Relaxed crystal structures

PrRe2Si2 (Imma), relaxed in r2SCAN:
{"group": "Imma", "cell": {"a": 4.135, "b": 4.213, "c": 20.899}, "sites": [["Pr", "4e", 0, 0.25, 0.1631], ["Re", "4e", 0, 0.25, 0.4616], ["Re", "4e", 0, 0.25, 0.9645], ["Si", "4e", 0, 0.25, 0.6037], ["Si", "4e", 0, 0.25, 0.7215]]}

ThRe2Si2 (Imma), relaxed in r2SCAN:
{"group": "Imma", "cell": {"a": 4.128, "b": 4.196, "c": 20.663}, "sites": [["Th", "4e", 0, 0.25, 0.1624], ["Re", "4e", 0, 0.25, 0.4582], ["Re", "4e", 0, 0.25, 0.9631], ["Si", "4e", 0, 0.25, 0.6046], ["Si", "4e", 0, 0.25, 0.7221]]}

LaTc2Si2 (Imma), relaxed in r2SCAN:
{"group": "Imma", "cell": {"a": 4.141, "b": 4.241, "c": 20.876}, "sites": [["La", "4e", 0, 0.25, 0.1619], ["Tc", "4e", 0, 0.25, 0.4633], ["Tc", "4e", 0, 0.25, 0.965], ["Si", "4e", 0, 0.25, 0.6019], ["Si", "4e", 0, 0.25, 0.721]]}

CaRe2Si2 (Imma), relaxed in r2SCAN:
{"group": "Imma", "cell": {"a": 4.11, "b": 4.191, "c": 20.833}, "sites": [["Ca", "4e", 0, 0.25, 0.1611], ["Re", "4e", 0, 0.25, 0.462], ["Re", "4e", 0, 0.25, 0.9647], ["Si", "4e", 0, 0.25, 0.6059], ["Si", "4e", 0, 0.25, 0.7221]]}

NdRe2Ge2 (Imma), relaxed in r2SCAN:
{"group": "Imma", "cell": {"a": 4.182, "b": 4.202, "c": 21.628}, "sites": [["Nd", "4e", 0, 0.25, 0.1616], ["Re", "4e", 0, 0.25, 0.4638], ["Re", "4e", 0, 0.25, 0.9657], ["Ge", "4e", 0, 0.25, 0.6043], ["Ge", "4e", 0, 0.25, 0.7211]]}

NdRe2Ge2 (C2/m), relaxed in r2SCAN:
{"group": "I2/m", "cell": {"a": 4.213, "b": 4.171, "c": 21.642, "beta": 90.31}, "sites": [["Nd", "4i", 0.264, 0, 0.1603], ["Re", "4i", 0.2491, 0, 0.4636], ["Re", "4i", 0.2489, 0, 0.9659], ["Ge", "4i", 0.2512, 0, 0.6046], ["Ge", "4i", 0.3023, 0, 0.7216]]}

LaTc2Ge2 (C2/m), relaxed in r2SCAN:
{"group": "I2/m", "cell": {"a": 4.263, "b": 4.188, "c": 21.689, "beta": 90.28}, "sites": [["La", "4i", 0.2626, 0, 0.1593], ["Tc", "4i", 0.2491, 0, 0.4652], ["Tc", "4i", 0.2492, 0, 0.9669], ["Ge", "4i", 0.2509, 0, 0.6013], ["Ge", "4i", 0.3025, 0, 0.7207]]}
